Relaxed structures from a DFT study of interstitial C near the interface of SiO2 on 4H-SiC(11-20)

They can include metastable forms and reference structures, such as a clean host or a free molecule. Learned potentials proposed many of the starting structures, and made any amorphous part.

A periodic cell (C81H4O57Si106, charge -2), relaxed in r2SCAN:
248
Lattice="10.6618 0 0 0 10.0772 0 0.455 0.5969 26.1351" pbc="T T T"
C 8.105 2.122 0.505
Si 2.809 0.16 0.622
C 2.824 2.085 0.574
C 6.422 9.527 0.608
Si 8.122 0.216 0.705
Si 4.573 5.195 0.721
C 4.555 7.084 0.654
C 10.051 7.229 0.729
Si 6.347 7.632 0.662
C 1.088 9.521 0.744
Si 1.021 2.642 0.771
Si 6.33 2.731 0.768
C 0.936 4.538 0.769
C 6.339 4.603 0.806
Si 9.922 5.359 0.783
Si 1.177 7.676 0.889
Si 9.022 2.737 2.136
Si 0.132 0.177 2.221
Si 5.448 0.157 2.168
C 5.463 2.045 2.246
C 0.121 2.062 2.25
Si 3.699 2.674 2.186
C 3.687 4.558 2.231
C 7.271 7.117 2.212
Si 9.048 7.78 2.233
C 3.679 9.622 2.183
C 9.017 9.667 2.208
C 9.029 4.629 2.257
Si 1.916 5.169 2.291
Si 7.248 5.232 2.309
Si 3.723 7.72 2.259
C 1.985 7.039 2.364
Si 8.118 0.203 3.746
C 2.805 2.061 3.719
C 8.127 2.097 3.699
C 1.041 9.615 3.741
C 6.348 9.632 3.719
Si 2.815 0.166 3.759
Si 1.026 2.683 3.792
Si 6.344 2.687 3.789
C 1.023 4.567 3.808
C 6.349 4.579 3.801
Si 4.577 5.207 3.792
Si 9.918 5.222 3.804
C 4.611 7.103 3.772
C 9.921 7.122 3.77
Si 1.044 7.728 3.83
Si 6.373 7.751 3.767
C 9.032 9.63 5.241
Si 0.126 0.173 5.281
Si 5.464 0.182 5.338
C 0.122 2.063 5.288
C 5.472 2.078 5.33
Si 3.67 2.686 5.309
Si 9.037 2.704 5.268
C 3.688 4.579 5.313
C 9.02 4.594 5.313
Si 7.247 5.238 5.321
C 1.918 7.1 5.35
C 7.254 7.121 5.29
Si 3.698 7.73 5.331
Si 9.022 7.748 5.308
C 3.695 9.602 5.293
Si 1.914 5.203 5.351
Si 2.787 0.172 6.846
Si 8.202 0.174 6.798
C 2.712 2.082 6.76
C 8.184 2.074 6.802
Si 1 2.697 6.843
Si 6.428 2.754 6.833
C 6.377 4.623 6.839
C 9.893 7.112 6.845
Si 6.365 7.735 6.849
C 0.954 9.62 6.801
C 6.481 9.604 6.785
C 0.998 4.572 6.861
Si 4.571 5.182 6.884
Si 9.905 5.22 6.862
C 4.587 7.099 6.852
Si 1.015 7.736 6.878
C 4.131 0.399 8.189
Si 5.821 0.328 8.346
C 10.794 2.063 8.405
C 5.715 2.216 8.391
Si 3.767 2.282 8.354
Si 9.031 2.685 8.385
C 3.696 4.506 8.393
C 9.018 4.576 8.393
Si 1.923 5.135 8.407
Si 7.247 5.218 8.398
C 1.845 7.014 8.409
C 7.25 7.107 8.383
Si 3.611 7.636 8.391
Si 9.016 7.738 8.389
C 3.19 9.37 8.438
C 9.021 9.626 8.383
Si 10.792 10.241 8.388
Si 4.574 5.166 9.903
Si 9.909 5.2 9.927
C 4.591 7.072 9.908
C 9.891 7.091 9.935
Si 0.999 7.711 9.935
Si 6.356 7.731 9.907
C 6.417 9.613 9.942
C 2.734 2.004 9.952
C 8.171 2.067 9.958
Si 1.01 2.672 9.963
Si 6.419 2.747 9.958
C 1.011 4.551 9.961
C 6.381 4.613 9.963
C 0.892 9.597 10.002
Si 2.663 10.181 9.963
Si 8.168 10.246 9.952
Si 3.653 2.657 11.418
Si 3.698 7.703 11.415
Si 5.434 10.259 11.421
C 5.45 2.074 11.469
Si 9.018 2.692 11.488
C 3.689 4.542 11.466
C 9.03 4.581 11.478
Si 1.925 5.193 11.474
Si 7.256 5.227 11.48
C 1.917 7.091 11.469
C 7.269 7.114 11.46
Si 9.035 7.735 11.472
C 3.672 9.588 11.461
C 8.991 9.616 11.511
Si 10.74 10.249 11.52
C 10.767 2.07 11.551
C 2.739 2.024 12.938
C 4.637 7.026 12.91
C 8.072 2.045 13.018
Si 6.318 2.683 13.035
C 6.371 4.567 13.036
Si 4.588 5.15 12.996
Si 9.949 5.227 12.98
C 9.948 7.108 13.023
Si 1.068 7.738 13.013
Si 6.367 7.744 12.954
C 0.997 9.612 13.043
C 6.28 9.633 12.995
Si 2.767 10.223 12.993
Si 8.058 10.223 13.009
Si 1.021 2.713 13.074
C 1.078 4.614 13.067
Si 3.85 7.672 14.401
Si 3.561 2.587 14.451
Si 8.964 2.726 14.455
C 9.029 4.607 14.497
Si 7.276 5.299 14.504
C 2.067 7.199 14.547
C 7.252 7.16 14.51
Si 9.012 7.701 14.536
C 3.714 9.513 14.495
C 8.976 9.556 14.494
Si 10.691 10.209 14.531
C 5.347 2.036 14.577
C 10.712 2.031 14.607
C 3.718 4.493 14.601
Si 1.984 5.318 14.604
Si 5.435 10.218 14.58
H 8.492 9.926 15.405
H 2.878 2.091 15.663
O 0.954 5.055 15.845
O 4.747 7.259 15.753
O 3.044 9.476 15.824
O 6.187 9.465 15.85
O 5.482 2.699 15.891
O 6.429 5.017 15.882
Si 10.007 5.313 15.923
O 9.686 6.922 15.876
O 0.544 9.458 15.898
O 8.441 2.342 15.989
O 0.333 2.423 16.023
Si 4.984 4.286 15.985
Si 6.284 7.817 15.968
Si 1.772 8.401 15.959
Si 9.677 2.809 16.953
O 9.6 4.428 17.242
O 4.352 4.615 17.433
O 6.927 7.488 17.438
O 1.655 7.599 17.357
O 9.667 2.068 18.36
Si 1.732 7.789 18.946
Si 7.162 8.125 18.914
Si 4.557 4.276 18.983
O 8.608 8.876 18.98
O 3.312 8.028 19.226
O 5.861 9.068 19.162
O 4.007 2.808 19.294
O 6.124 4.316 19.359
O 0.636 8.918 19.364
O 3.7 10.426 19.622
O 1.402 6.471 19.841
Si 9.312 2.111 19.926
O 3.754 5.314 19.905
Si 4.407 9.022 19.859
Si 9.837 9.207 20.006
O 7.195 7.084 20.147
Si 3.302 1.743 20.248
O 7.76 2.443 20.182
O 1.711 1.995 20.25
O 9.692 0.659 20.479
O 10.167 3.207 20.746
Si 6.871 3.696 20.656
Si 2.471 5.704 20.798
Si 0.993 2.978 21.317
O 7.741 4.867 21.33
O 1.75 4.4 21.403
O 9.729 8.392 21.387
O 4.595 8.65 21.419
Si 7.176 6.353 21.59
O 3.722 1.775 21.804
O 5.791 3.258 21.75
O 3.02 6.615 22.024
O 5.655 6.357 22.159
Si 4.412 7.37 22.395
Si 5.002 2.21 22.674
O 8.11 7.006 22.732
O 1.02 2.296 22.791
Si 8.992 8.356 22.821
O 5.916 0.932 22.972
O 7.996 9.588 23.109
Si 7.206 0.671 23.921
O 8.085 2.039 23.909
O 4.415 7.896 23.912
O 4.533 2.904 24.035
O 10.046 3.776 24.032
O 10.138 8.284 23.961
Si 0.864 3.139 24.167
O 2.232 4.025 24.324
O 7.601 4.573 24.422
Si 8.649 3.312 24.749
Si 3.64 3.671 25.131
Si 3.968 8.355 25.391
Si 10.305 8.986 25.408
O 6.481 10.476 25.366
O 4.323 5.102 25.521
Si 7.771 5.799 25.507
O 7.452 7.423 25.454
O 0.968 9.964 25.512
O 3.876 9.995 25.47
O 9.146 10.121 25.503
O 0.762 2.459 25.63
H 6.021 2.897 25.731
O 9.383 5.655 25.67
O 2.475 7.75 25.695
H 1.919 5.536 26.037

A periodic cell (C81H4O57Si106, charge -2), relaxed in r2SCAN:
248
Lattice="10.6618 0 0 0 10.0772 0 0.455 0.5969 26.1351" pbc="T T T"
C 2.79 2.111 0.531
C 8.071 2.139 0.496
Si 2.774 0.185 0.557
C 4.526 7.107 0.628
C 6.39 9.542 0.602
Si 8.085 0.234 0.699
Si 0.987 2.665 0.75
Si 4.543 5.219 0.694
C 10.02 7.249 0.724
Si 6.319 7.648 0.654
C 1.052 9.546 0.714
Si 6.298 2.75 0.756
C 0.904 4.56 0.756
C 6.309 4.623 0.797
Si 9.892 5.378 0.776
Si 1.147 7.7 0.869
Si 5.412 0.174 2.148
Si 3.665 2.7 2.138
Si 8.985 2.755 2.128
C 3.642 9.644 2.101
Si 0.086 0.199 2.192
C 0.082 2.083 2.228
C 5.427 2.064 2.233
C 3.659 4.586 2.203
C 7.241 7.133 2.207
Si 3.694 7.745 2.227
Si 9.015 7.797 2.229
C 8.975 9.685 2.204
C 8.998 4.646 2.251
Si 1.885 5.191 2.275
Si 7.219 5.248 2.304
C 1.955 7.063 2.346
Si 2.766 0.192 3.644
Si 8.071 0.218 3.746
C 2.763 2.089 3.653
C 8.088 2.113 3.695
C 4.588 7.133 3.743
C 0.983 9.64 3.712
C 6.308 9.647 3.713
Si 0.981 2.703 3.772
Si 6.309 2.701 3.783
C 0.991 4.587 3.797
C 6.321 4.594 3.797
Si 4.559 5.245 3.759
Si 9.882 5.236 3.803
C 9.886 7.139 3.769
Si 1.008 7.751 3.811
Si 6.348 7.766 3.764
C 3.634 9.618 5.133
Si 3.65 2.765 5.211
Si 5.395 0.194 5.319
Si 10.719 0.187 5.266
C 5.425 2.09 5.318
C 10.725 2.081 5.277
Si 8.974 2.713 5.279
C 3.679 4.637 5.272
C 8.989 4.604 5.32
Si 1.894 5.23 5.33
Si 7.21 5.226 5.339
C 1.895 7.121 5.322
C 7.221 7.119 5.3
Si 3.669 7.748 5.298
Si 8.988 7.755 5.315
C 8.953 9.641 5.268
Si 2.63 0.334 6.505
C 2.662 2.219 6.605
C 8.124 2.075 6.832
Si 0.959 2.757 6.808
C 4.561 7.114 6.839
C 9.892 7.131 6.845
C 0.949 9.624 6.769
C 6.333 9.611 6.839
Si 8.106 0.176 6.852
Si 6.336 2.692 6.892
C 0.984 4.626 6.856
C 6.343 4.586 6.87
Si 4.549 5.192 6.876
Si 9.887 5.242 6.863
Si 1.023 7.744 6.861
Si 6.333 7.74 6.86
C 3.603 0.392 7.897
Si 3.66 2.268 8.297
C 0.157 2.079 8.394
Si 9.031 2.686 8.393
C 3.689 4.511 8.387
C 9.024 4.58 8.397
Si 1.945 5.176 8.398
Si 7.243 5.207 8.411
C 1.918 7.091 8.39
C 7.25 7.106 8.391
Si 9.024 7.743 8.396
C 9.041 9.63 8.387
Si 5.478 10.243 8.424
Si 0.176 10.262 8.376
C 5.566 2.072 8.456
Si 3.731 7.645 8.463
C 3.901 9.387 8.848
Si 4.594 5.125 9.925
Si 9.941 5.198 9.927
C 9.939 7.095 9.929
Si 1.059 7.72 9.931
Si 6.384 7.726 9.945
C 1.045 9.607 9.941
C 2.806 2.004 10.001
C 8.177 2.057 9.956
Si 1.065 2.667 9.962
Si 6.396 2.684 9.97
C 1.052 4.559 9.953
C 6.395 4.562 9.967
C 4.635 7.005 9.973
C 6.45 9.609 9.992
Si 8.183 10.238 9.959
Si 2.844 10.181 10.083
C 5.484 2.048 11.524
C 10.815 2.065 11.542
Si 3.698 2.651 11.476
Si 9.051 2.676 11.482
C 3.723 4.526 11.499
C 9.069 4.566 11.477
Si 1.964 5.186 11.483
Si 7.287 5.197 11.483
C 1.959 7.085 11.478
C 7.319 7.09 11.477
Si 3.746 7.684 11.473
Si 9.085 7.724 11.476
C 9.074 9.608 11.498
Si 5.492 10.227 11.502
Si 10.836 10.244 11.495
C 3.727 9.567 11.638
C 2.777 2.008 12.989
C 8.123 2.027 13.021
Si 4.633 5.135 13.022
Si 9.989 5.214 12.983
C 4.689 7.008 12.954
C 9.994 7.095 13.028
Si 1.113 7.727 13.027
Si 6.422 7.722 12.982
Si 8.133 10.205 13.018
Si 1.063 2.703 13.087
Si 6.367 2.664 13.067
C 6.416 4.548 13.051
C 1.118 4.603 13.073
C 1.044 9.601 13.051
C 6.357 9.611 13.053
Si 2.812 10.209 13.11
Si 3.9 7.659 14.444
Si 3.608 2.573 14.493
Si 9.01 2.712 14.456
C 9.077 4.592 14.502
Si 7.325 5.279 14.516
C 7.307 7.137 14.532
Si 9.064 7.682 14.546
C 9.035 9.536 14.51
Si 10.739 10.198 14.535
C 5.401 2.02 14.616
C 10.75 2.017 14.613
C 3.763 4.479 14.62
Si 2.029 5.304 14.615
C 2.112 7.186 14.566
C 3.758 9.5 14.601
Si 5.497 10.197 14.637
H 8.537 9.908 15.412
H 2.933 2.081 15.712
O 4.806 7.22 15.781
O 5.513 2.688 15.933
O 1.001 5.029 15.854
O 6.481 4.991 15.895
Si 10.055 5.293 15.93
O 9.743 6.904 15.883
O 6.25 9.433 15.9
O 0.631 9.47 15.895
O 8.472 2.329 15.984
O 0.365 2.404 16.034
Si 5.026 4.281 16.002
Si 6.339 7.783 15.993
Si 1.82 8.374 15.996
O 3.141 9.393 15.956
Si 9.704 2.79 16.955
O 9.639 4.409 17.248
O 4.379 4.631 17.437
O 1.624 7.559 17.377
O 6.977 7.436 17.459
O 9.668 2.042 18.359
Si 7.174 8.102 18.923
Si 4.561 4.289 18.987
Si 1.712 7.778 18.961
O 8.602 8.883 18.991
O 5.858 9.027 19.143
O 3.288 8.041 19.227
O 3.975 2.835 19.296
O 6.128 4.309 19.364
O 0.626 8.913 19.379
O 3.744 10.44 19.604
Si 4.407 9.015 19.845
Si 9.314 2.105 19.924
O 3.769 5.344 19.9
O 1.391 6.461 19.86
Si 9.828 9.208 20.018
Si 3.297 1.739 20.234
O 1.699 1.957 20.24
O 7.763 2.437 20.184
O 7.21 7.074 20.166
O 9.692 0.66 20.497
O 10.174 3.211 20.724
Si 6.872 3.686 20.66
Si 2.476 5.694 20.796
Si 0.995 2.96 21.298
O 7.737 4.853 21.347
O 1.779 4.368 21.377
O 9.706 8.387 21.394
O 4.592 8.638 21.406
Si 7.17 6.338 21.603
O 5.78 3.248 21.74
O 3.7 1.774 21.794
O 3.012 6.602 22.03
O 5.646 6.345 22.159
Si 4.404 7.362 22.384
Si 4.977 2.212 22.664
O 0.998 2.297 22.781
O 8.093 6.999 22.75
Si 8.963 8.357 22.824
O 5.883 0.931 22.972
O 7.965 9.589 23.107
Si 7.175 0.675 23.917
O 8.05 2.047 23.903
O 4.402 7.895 23.897
O 4.501 2.929 24.011
O 10.009 3.785 24.008
O 10.108 8.29 23.962
Si 0.829 3.156 24.145
O 2.192 4.054 24.298
O 7.571 4.586 24.416
Si 8.617 3.323 24.736
Si 3.603 3.701 25.098
Si 3.937 8.375 25.361
Si 10.267 9 25.402
O 3.823 10.015 25.401
O 6.444 10.484 25.361
O 4.295 5.127 25.493
Si 7.746 5.815 25.499
O 7.432 7.441 25.451
O 0.928 9.979 25.487
O 9.109 10.136 25.498
O 0.727 2.482 25.61
H 5.988 2.916 25.719
O 9.358 5.667 25.662
O 2.445 7.769 25.677
H 1.885 5.559 26.024

A periodic cell (C81H4O57Si106, charge -1, net moment 1 μB), relaxed in r2SCAN:
248
Lattice="10.6618 0 0 0 10.0772 0 0.455 0.5969 26.1351" pbc="T T T"
C 8.107 2.12 0.504
Si 2.807 0.159 0.617
C 2.826 2.083 0.574
C 6.421 9.526 0.603
Si 8.122 0.216 0.698
Si 4.574 5.192 0.715
C 4.555 7.082 0.653
C 10.051 7.227 0.727
Si 6.346 7.63 0.655
C 1.088 9.518 0.741
Si 1.023 2.64 0.763
Si 6.333 2.73 0.761
C 0.936 4.536 0.766
C 6.34 4.602 0.802
Si 9.923 5.357 0.775
Si 1.177 7.673 0.882
Si 9.023 2.735 2.127
Si 0.131 0.176 2.213
Si 5.448 0.157 2.156
C 5.465 2.045 2.245
C 0.123 2.06 2.248
Si 3.702 2.673 2.178
C 3.688 4.557 2.23
C 7.27 7.116 2.21
Si 9.048 7.777 2.225
C 3.679 9.619 2.186
C 9.016 9.665 2.208
C 9.029 4.627 2.254
Si 1.916 5.166 2.283
Si 7.249 5.231 2.3
Si 3.721 7.716 2.251
C 1.985 7.036 2.361
Si 2.813 0.169 3.75
Si 8.118 0.202 3.738
C 2.807 2.061 3.721
C 8.132 2.096 3.699
C 1.04 9.611 3.742
C 6.346 9.629 3.715
Si 1.025 2.681 3.785
Si 6.349 2.689 3.781
C 1.023 4.564 3.806
C 6.35 4.58 3.8
Si 4.577 5.204 3.785
Si 9.918 5.219 3.796
C 4.609 7.103 3.773
C 9.919 7.119 3.768
Si 1.041 7.722 3.821
Si 6.373 7.746 3.759
C 9.026 9.626 5.244
Si 0.116 0.169 5.269
Si 5.471 0.184 5.31
C 0.13 2.058 5.293
C 5.476 2.078 5.327
Si 3.679 2.684 5.298
Si 9.039 2.704 5.264
C 3.689 4.574 5.314
C 9.022 4.591 5.312
Si 1.914 5.198 5.343
Si 7.249 5.236 5.316
C 1.916 7.096 5.346
C 7.251 7.121 5.291
Si 3.697 7.724 5.323
Si 9.021 7.74 5.302
C 3.689 9.609 5.308
Si 2.695 0.164 6.803
Si 8.197 0.179 6.793
C 2.736 2.058 6.772
C 8.184 2.076 6.802
Si 1.006 2.69 6.847
Si 6.432 2.759 6.828
C 6.377 4.626 6.839
C 9.889 7.103 6.846
Si 6.363 7.734 6.846
C 0.931 9.599 6.804
C 6.463 9.612 6.778
C 1.006 4.565 6.861
Si 4.572 5.18 6.879
Si 9.904 5.21 6.859
C 4.582 7.101 6.851
Si 1.004 7.711 6.871
C 4.152 0.403 8.295
Si 5.87 0.338 8.352
C 10.796 2.06 8.405
C 5.722 2.222 8.395
Si 3.773 2.336 8.364
Si 9.031 2.688 8.386
C 3.699 4.497 8.392
C 9.019 4.576 8.394
Si 1.924 5.136 8.407
Si 7.248 5.221 8.399
C 1.855 7.025 8.405
C 7.247 7.112 8.382
Si 3.621 7.636 8.388
Si 9.014 7.735 8.39
C 3.221 9.419 8.415
C 9.012 9.625 8.382
Si 10.777 10.241 8.395
C 2.74 2.021 9.95
Si 4.575 5.171 9.909
Si 9.907 5.202 9.931
C 4.584 7.085 9.905
C 9.89 7.093 9.935
Si 0.996 7.705 9.941
Si 6.36 7.732 9.911
C 6.421 9.617 9.948
C 8.175 2.071 9.96
Si 1.006 2.681 9.966
Si 6.425 2.756 9.967
C 1.013 4.558 9.959
C 6.381 4.622 9.965
C 0.893 9.595 9.997
Si 2.64 10.211 9.98
Si 8.172 10.252 9.962
Si 3.659 2.667 11.429
Si 3.694 7.704 11.425
C 3.664 9.593 11.449
Si 5.435 10.265 11.43
C 5.453 2.08 11.47
C 10.771 2.074 11.549
Si 9.02 2.697 11.494
C 3.69 4.55 11.467
C 9.032 4.585 11.479
Si 1.924 5.197 11.481
Si 7.257 5.232 11.487
C 1.915 7.094 11.47
C 7.268 7.119 11.461
Si 9.036 7.736 11.479
C 8.994 9.618 11.513
Si 10.742 10.253 11.528
C 2.742 2.029 12.938
C 4.636 7.032 12.91
C 8.075 2.05 13.019
Si 6.321 2.689 13.043
C 6.372 4.573 13.037
Si 4.589 5.155 13.005
Si 9.949 5.231 12.987
C 9.947 7.112 13.024
Si 1.067 7.74 13.022
Si 6.367 7.748 12.96
C 0.997 9.616 13.044
C 6.278 9.638 12.995
Si 2.765 10.227 12.998
Si 8.058 10.229 13.016
Si 1.023 2.718 13.081
C 1.079 4.617 13.068
Si 3.849 7.676 14.407
Si 3.563 2.593 14.456
Si 8.966 2.731 14.461
C 9.029 4.612 14.499
Si 7.277 5.303 14.51
C 2.066 7.203 14.548
C 7.251 7.164 14.512
Si 9.011 7.705 14.543
C 3.714 9.517 14.495
C 8.974 9.56 14.496
Si 10.689 10.214 14.538
C 5.349 2.04 14.579
C 10.714 2.035 14.61
C 3.719 4.498 14.604
Si 1.985 5.323 14.611
Si 5.435 10.223 14.588
H 8.491 9.931 15.407
H 2.874 2.09 15.661
O 0.953 5.057 15.846
O 4.747 7.262 15.752
O 3.039 9.483 15.818
O 5.479 2.702 15.892
O 6.429 5.019 15.883
Si 10.007 5.315 15.931
O 9.687 6.924 15.877
O 0.541 9.458 15.899
O 6.188 9.467 15.85
O 8.443 2.343 15.989
O 0.333 2.428 16.023
Si 4.983 4.29 15.995
Si 6.284 7.82 15.977
Si 1.771 8.403 15.967
Si 9.677 2.808 16.96
O 9.598 4.428 17.243
O 4.348 4.618 17.437
O 6.929 7.488 17.44
O 1.657 7.597 17.358
O 9.67 2.063 18.362
Si 7.163 8.126 18.919
Si 4.554 4.271 18.989
Si 1.733 7.785 18.952
O 8.609 8.874 18.977
O 3.315 8.018 19.224
O 5.859 9.067 19.157
O 4.014 2.797 19.284
O 6.122 4.317 19.36
O 0.638 8.916 19.361
O 3.69 10.418 19.623
O 1.4 6.468 19.844
Si 9.31 2.106 19.93
O 3.746 5.301 19.913
Si 4.406 9.018 19.859
Si 9.838 9.203 20.004
Si 3.3 1.74 20.242
O 1.711 2.003 20.243
O 7.758 2.439 20.177
O 7.194 7.085 20.151
O 9.691 0.654 20.481
Si 6.872 3.694 20.653
O 10.163 3.202 20.75
Si 2.465 5.699 20.804
Si 0.99 2.976 21.315
O 7.743 4.863 21.328
O 1.739 4.402 21.416
O 9.728 8.384 21.383
O 4.599 8.645 21.418
Si 7.176 6.347 21.591
O 3.719 1.777 21.799
O 5.795 3.257 21.752
O 3.019 6.613 22.027
O 5.656 6.35 22.162
Si 4.413 7.365 22.39
Si 5.001 2.207 22.667
O 8.11 6.998 22.737
O 1.02 2.288 22.789
Si 8.992 8.349 22.816
O 5.912 0.926 22.969
O 7.998 9.581 23.112
Si 7.202 0.665 23.912
O 8.084 2.032 23.91
O 4.42 7.891 23.91
O 4.536 2.895 24.036
O 10.048 3.773 24.034
O 10.139 8.278 23.958
Si 0.864 3.132 24.161
O 2.231 4.02 24.328
O 7.599 4.566 24.421
Si 8.649 3.307 24.739
Si 3.642 3.667 25.123
Si 3.969 8.352 25.383
Si 10.307 8.982 25.4
O 6.481 10.473 25.364
O 4.323 5.097 25.521
Si 7.771 5.797 25.498
O 7.452 7.422 25.454
O 0.972 9.958 25.512
O 3.878 9.992 25.474
O 9.151 10.117 25.505
O 0.763 2.453 25.629
H 6.02 2.889 25.73
O 9.383 5.654 25.667
O 2.477 7.746 25.694
H 1.919 5.531 26.033

A periodic cell (C81H4O57Si106, charge -1, net moment 1 μB), relaxed in r2SCAN:
248
Lattice="10.6618 0 0 0 10.0772 0 0.455 0.5969 26.1351" pbc="T T T"
C 8.073 2.105 0.5
Si 2.778 0.146 0.608
C 2.795 2.069 0.572
C 4.519 7.067 0.641
Si 6.308 7.613 0.641
C 6.388 9.51 0.597
Si 8.088 0.204 0.694
Si 0.989 2.623 0.749
C 0.898 4.516 0.738
Si 4.54 5.178 0.707
C 10.014 7.212 0.696
C 1.058 9.504 0.727
Si 6.299 2.715 0.756
C 6.304 4.586 0.794
Si 9.887 5.34 0.754
Si 1.145 7.657 0.819
Si 8.993 2.72 2.119
Si 5.419 0.141 2.151
Si 0.1 0.161 2.2
C 0.092 2.042 2.236
C 5.435 2.028 2.244
Si 3.67 2.658 2.179
C 3.654 4.54 2.222
C 8.994 4.609 2.236
C 7.23 7.099 2.194
Si 3.679 7.698 2.232
Si 9.009 7.759 2.196
C 3.646 9.604 2.179
C 8.986 9.647 2.2
Si 1.876 5.144 2.252
Si 7.216 5.214 2.29
C 1.948 7.011 2.282
Si 2.781 0.151 3.743
Si 8.104 0.186 3.739
C 2.776 2.047 3.734
C 8.108 2.077 3.699
C 9.872 7.103 3.728
Si 0.999 7.702 3.721
Si 6.326 7.723 3.741
C 1.007 9.589 3.725
C 6.33 9.608 3.708
Si 0.989 2.661 3.776
Si 6.327 2.674 3.774
C 0.989 4.541 3.776
C 6.317 4.563 3.793
Si 4.545 5.19 3.776
Si 9.882 5.198 3.779
C 4.565 7.089 3.76
C 1.877 7.08 5.197
Si 0.119 0.124 5.287
Si 5.455 0.16 5.287
C 0.104 1.996 5.286
C 5.457 2.057 5.317
Si 3.671 2.675 5.301
Si 9.006 2.679 5.274
C 3.67 4.571 5.318
C 8.988 4.565 5.299
Si 1.884 5.179 5.319
Si 7.214 5.202 5.319
C 7.189 7.097 5.27
Si 3.653 7.707 5.316
Si 8.945 7.722 5.251
C 3.678 9.597 5.286
C 8.99 9.61 5.272
C 9.803 7.092 6.749
Si 0.907 7.664 6.669
Si 8.141 0.171 6.835
C 2.798 2.033 6.841
C 8.137 2.07 6.836
Si 0.997 2.606 6.82
C 0.96 4.428 6.763
Si 9.907 5.191 6.834
Si 6.362 7.728 6.843
C 1.023 9.563 6.849
C 6.366 9.62 6.829
Si 2.812 10.213 6.85
Si 6.36 2.705 6.855
C 6.344 4.593 6.865
Si 4.542 5.221 6.878
C 4.569 7.12 6.875
C 1.634 6.694 7.917
Si 1.862 5.029 8.288
Si 5.52 0.214 8.388
C 0.147 2.045 8.413
C 5.504 2.09 8.405
Si 3.709 2.675 8.39
Si 9.042 2.699 8.387
C 3.702 4.55 8.412
C 9.044 4.59 8.393
Si 7.266 5.218 8.398
C 7.282 7.114 8.389
Si 9.068 7.727 8.367
C 9.033 9.618 8.383
C 3.764 9.694 8.399
Si 0.148 10.228 8.412
Si 3.903 7.828 8.493
C 2.243 7.439 8.93
C 2.819 2.073 9.931
C 8.158 2.085 9.941
C 6.393 4.595 9.95
Si 4.607 5.22 9.936
Si 9.982 5.241 9.906
C 9.985 7.142 9.939
C 6.395 9.641 9.939
Si 2.824 10.269 9.945
Si 8.166 10.266 9.936
Si 1.038 2.686 9.976
Si 6.382 2.713 9.95
C 1.067 4.557 9.958
C 4.734 7.112 9.998
Si 6.461 7.746 9.959
C 1.016 9.716 10.013
Si 1.054 7.853 10.161
C 5.477 2.09 11.5
Si 3.698 2.709 11.452
Si 9.035 2.731 11.479
C 3.73 4.593 11.487
C 9.078 4.615 11.463
Si 1.959 5.232 11.491
Si 7.301 5.234 11.475
C 7.353 7.129 11.491
Si 3.752 7.726 11.479
Si 9.106 7.761 11.494
C 3.712 9.619 11.485
C 9.041 9.65 11.489
Si 5.479 10.273 11.474
Si 10.8 10.319 11.538
C 10.795 2.12 11.564
C 1.971 7.125 11.619
C 2.767 2.06 12.941
C 8.114 2.076 13.015
C 6.414 4.598 13.039
Si 4.631 5.187 13.026
Si 9.987 5.257 12.989
C 4.693 7.063 12.959
Si 6.426 7.763 12.984
C 6.338 9.655 13.017
Si 2.798 10.256 13.023
Si 8.116 10.255 13.014
Si 6.362 2.715 13.056
Si 1.049 2.76 13.099
C 1.117 4.649 13.085
C 9.997 7.141 13.053
Si 1.113 7.769 13.118
C 1.031 9.65 13.069
Si 3.598 2.619 14.461
Si 9.002 2.759 14.46
C 9.068 4.637 14.503
Si 7.318 5.325 14.518
C 7.297 7.186 14.536
Si 3.891 7.703 14.451
C 3.754 9.547 14.522
C 9.02 9.586 14.505
C 5.387 2.064 14.59
C 10.746 2.064 14.626
C 3.757 4.522 14.615
Si 2.022 5.35 14.637
C 2.113 7.232 14.625
Si 9.054 7.728 14.564
Si 5.482 10.246 14.608
Si 10.729 10.248 14.561
H 8.52 9.963 15.405
H 2.901 2.11 15.658
O 4.792 7.291 15.792
O 5.501 2.718 15.908
O 6.466 5.031 15.885
O 0.987 5.066 15.867
Si 10.042 5.333 15.943
O 9.73 6.945 15.895
O 0.588 9.499 15.923
O 3.09 9.52 15.854
O 6.236 9.492 15.868
O 8.459 2.368 15.98
O 0.351 2.451 16.043
Si 5.017 4.31 16.005
Si 6.33 7.844 15.996
Si 1.817 8.444 16.016
Si 9.684 2.827 16.967
O 9.614 4.446 17.251
O 4.374 4.643 17.441
O 1.671 7.636 17.399
O 6.973 7.5 17.453
O 9.649 2.069 18.361
Si 7.186 8.139 18.932
Si 4.557 4.278 18.991
Si 1.743 7.803 18.992
O 8.624 8.903 18.984
O 5.874 9.068 19.166
O 4.008 2.802 19.265
O 3.327 8.019 19.263
O 6.122 4.314 19.371
O 0.656 8.94 19.403
O 3.705 10.424 19.62
Si 9.306 2.116 19.932
O 3.742 5.3 19.915
O 1.397 6.477 19.865
Si 4.422 9.027 19.872
Si 9.846 9.225 20.02
Si 3.296 1.747 20.228
O 1.706 2.01 20.225
O 7.751 2.431 20.192
O 7.223 7.088 20.153
O 9.703 0.674 20.498
O 10.163 3.224 20.731
Si 6.867 3.687 20.665
Si 2.467 5.701 20.814
Si 0.986 2.98 21.302
O 7.747 4.854 21.331
O 1.744 4.4 21.42
O 9.708 8.389 21.384
O 4.617 8.657 21.432
Si 7.182 6.339 21.586
O 3.704 1.79 21.787
O 5.788 3.257 21.763
O 3.026 6.616 22.033
O 5.657 6.343 22.141
Si 4.424 7.365 22.387
Si 4.982 2.205 22.666
O 8.106 6.983 22.742
O 0.996 2.28 22.771
Si 8.969 8.344 22.812
O 5.883 0.917 22.964
O 7.962 9.565 23.108
Si 7.171 0.652 23.909
O 8.056 2.017 23.903
O 4.445 7.885 23.907
O 10.121 8.279 23.944
O 4.511 2.883 24.037
O 10.018 3.754 24.025
Si 0.835 3.114 24.149
O 2.203 4 24.319
O 7.561 4.546 24.412
Si 8.618 3.293 24.732
Si 3.611 3.653 25.119
O 7.416 7.405 25.441
Si 3.947 8.344 25.364
Si 10.27 8.977 25.386
O 6.449 10.465 25.361
O 4.288 5.085 25.514
Si 7.733 5.78 25.486
O 0.936 9.953 25.497
O 3.854 9.983 25.464
O 9.113 10.11 25.496
O 0.734 2.432 25.615
O 9.344 5.634 25.649
O 2.443 7.745 25.623
H 5.985 2.871 25.728
H 1.877 5.51 26.001
